Relaxed structures from a DFT study of Fe on Ga's site next to a vacancy of N in GaN (P63mc)

They can include metastable forms, forms that only their symmetry keeps from distorting, and reference structures, such as a clean host or a free molecule. Many lattices were held, and may come from another functional. Learned potentials proposed many of the starting structures, and made any amorphous part.

A supercell with the defect (1 Fe, 77 Ga and 77 N atoms, net moment 4 μB), relaxed in HSE06:
155
Lattice="11.1438 -2.7574 5.1846 -1.592 -8.2721 10.3692 6.3679 -5.5148 -10.3692" pbc="T T T"
N 7.949 -6.429 -8.416
Ga 6.369 -7.36 -7.776
N 6.367 -7.356 -5.823
N 9.546 -7.351 -5.824
N 12.723 -7.352 -5.819
N 4.784 -4.592 -5.831
Ga 6.368 -9.196 -5.179
Ga 4.778 -6.439 -5.184
Ga 7.955 -6.434 -5.192
Ga 11.138 -6.432 -5.185
N 6.368 -9.192 -3.228
N 9.555 -9.189 -3.232
N 12.74 -9.189 -3.23
N 15.931 -9.178 -3.226
N 4.777 -6.433 -3.232
N 7.962 -6.429 -3.237
N 11.151 -6.431 -3.23
N 3.186 -3.678 -3.234
N 6.368 -3.676 -3.229
Ga 4.776 -10.114 -2.564
Ga 7.961 -10.11 -2.592
Ga 11.145 -10.11 -2.593
Ga 14.326 -10.109 -2.589
Ga 6.37 -7.354 -2.592
Ga 9.554 -7.351 -2.594
Ga 12.739 -7.355 -2.59
Ga 15.932 -7.348 -2.589
Ga 4.775 -4.597 -2.589
Ga 7.961 -4.595 -2.588
N 6.41 -12.88 -0.626
N 4.784 -10.068 -0.627
N 7.968 -10.106 -0.639
N 11.149 -10.108 -0.639
N 14.331 -10.109 -0.637
N 12.74 -7.352 -0.638
N 3.178 -7.344 -0.637
N 6.378 -7.341 -0.638
N 9.556 -7.349 -0.64
N 4.778 -4.597 -0.637
N 7.964 -4.591 -0.636
N 11.143 -4.592 -0.637
N 3.19 -1.847 -0.638
Ga 7.966 -11.95 -0.011
Ga 14.332 -11.951 0.006
Ga 11.151 -11.948 -0.001
Ga 3.193 -9.192 -0.01
Ga 6.367 -9.188 -0.012
Ga 9.555 -9.189 -0.003
Ga 12.738 -9.191 0.002
Ga 4.778 -6.437 -0.004
Ga 7.964 -6.429 0
Ga 11.145 -6.43 0
Ga 14.326 -6.429 -0.001
Ga 3.185 -3.679 -0.001
Ga 6.369 -3.676 0.002
Ga 1.596 -0.911 -0.009
Fe 4.758 -11.967 0.1
N 9.548 -14.706 1.953
N 7.933 -11.947 1.952
N 11.134 -11.949 1.955
N 14.326 -11.95 1.957
N 3.184 -9.204 1.953
N 6.357 -9.214 1.951
N 9.549 -9.193 1.953
N 12.735 -9.192 1.954
N 1.592 -6.439 1.955
N 4.774 -6.438 1.953
N 7.955 -6.441 1.956
N 11.143 -6.434 1.954
N 3.181 -3.675 1.956
N 6.366 -3.677 1.957
N 9.55 -3.675 1.962
Ga 6.328 -12.859 2.561
Ga 9.541 -12.871 2.591
Ga 12.733 -12.867 2.594
Ga 4.766 -10.153 2.555
Ga 7.959 -10.111 2.589
Ga 11.142 -10.11 2.592
Ga 14.327 -10.113 2.595
Ga 3.186 -7.356 2.593
Ga 6.36 -7.361 2.591
Ga 9.551 -7.354 2.592
Ga 12.735 -7.353 2.592
Ga 1.592 -4.599 2.594
Ga 4.775 -4.597 2.592
Ga 7.959 -4.598 2.595
Ga 11.144 -4.594 2.595
Ga 3.184 -1.836 2.592
Ga 6.367 -1.837 2.594
N 6.352 -12.863 4.521
N 9.545 -12.866 4.544
N 12.731 -12.865 4.548
N 1.589 -10.109 4.546
N 4.772 -10.127 4.518
N 7.958 -10.11 4.542
N 11.141 -10.109 4.546
N 3.184 -7.356 4.546
N 6.364 -7.36 4.544
N 9.551 -7.355 4.546
N 12.734 -7.352 4.547
N 1.592 -4.597 4.547
N 4.774 -4.597 4.546
N 11.144 -4.597 4.549
N 14.292 -15.643 4.572
N 7.954 -4.607 4.551
Ga 12.73 -14.705 5.179
Ga 4.777 -11.948 5.194
Ga 7.954 -11.947 5.174
Ga 11.141 -11.947 5.182
Ga 3.183 -9.194 5.177
Ga 6.364 -9.197 5.174
Ga 9.551 -9.191 5.184
Ga 12.734 -9.19 5.184
Ga 1.591 -6.436 5.189
Ga 4.775 -6.435 5.185
Ga 7.957 -6.44 5.184
Ga 11.144 -6.433 5.183
Ga 3.183 -3.677 5.184
Ga 6.368 -3.676 5.182
Ga 9.548 -3.679 5.179
N 12.756 -14.703 7.143
N 7.956 -11.95 7.13
N 11.141 -11.949 7.138
N 3.187 -9.194 7.132
N 6.365 -9.193 7.13
N 9.55 -9.192 7.138
N 1.593 -6.434 7.14
N 4.779 -6.433 7.138
N 7.963 -6.431 7.139
N 11.143 -6.436 7.139
Ga 9.549 -12.865 7.777
Ga 12.731 -12.863 7.778
Ga 1.592 -10.109 7.777
Ga 4.776 -10.109 7.78
Ga 7.958 -10.111 7.776
Ga 11.141 -10.11 7.779
Ga 3.184 -7.353 7.776
Ga 6.369 -7.354 7.777
Ga 9.552 -7.356 7.78
Ga -0.002 -7.349 7.804
N 4.779 -10.11 9.733
N 7.961 -10.109 9.73
N 11.143 -10.109 9.732
N 3.2 -7.353 9.731
N 6.374 -7.354 9.731
N 9.554 -7.354 9.733
Ga 7.961 -11.943 10.377
Ga 11.141 -11.944 10.376
Ga 3.184 -9.19 10.366
Ga 6.372 -9.192 10.375
Ga 9.552 -9.191 10.381
N 11.144 -11.947 12.327
N 6.369 -9.192 12.33
N 9.55 -9.192 12.333
Ga 7.964 -10.107 12.99
